Relaxed surfaces of Ni2TaSe2S (P21/m)

Miller indices refer to the conventional cell with roughly a = 7.2 Å, b = 3.6 Å, c = 9.8 Å, beta = 107.0°. A slab's termination, or an adsorbate's site, needn't be the most stable one. Unless it was free, the lattice is the bulk crystal's, which may come from another functional.

A (10-1) slab (8 Ni, 4 S, 8 Se and 4 Ta atoms), relaxed in r2SCAN+rVV10:
24
Lattice="3.5406 0 0 0 10.258 0 0 0 24.5745" pbc="T T F"
Se 2.655 4.103 7.462
Se 0.885 7.584 7.457
S 2.655 0.549 7.891
Ni 2.655 6.342 8.405
Ta 2.655 8.808 9.122
Ni 0.885 0.633 9.222
Ni 2.655 2.397 9.223
Ta 0.885 4.476 9.287
Ni 0.885 6.955 9.984
S 0.885 2.488 10.548
Se 2.655 5.715 10.918
Se 0.885 9.17 10.956
Se 2.655 1.088 13.618
Se 0.885 4.543 13.657
S 2.655 7.77 14.026
Ni 2.655 3.302 14.59
Ta 2.655 5.782 15.288
Ni 0.885 7.861 15.352
Ni 2.655 9.625 15.352
Ta 0.885 1.45 15.452
Ni 0.885 3.916 16.169
S 0.885 9.709 16.684
Se 2.655 2.674 17.117
Se 0.885 6.155 17.112
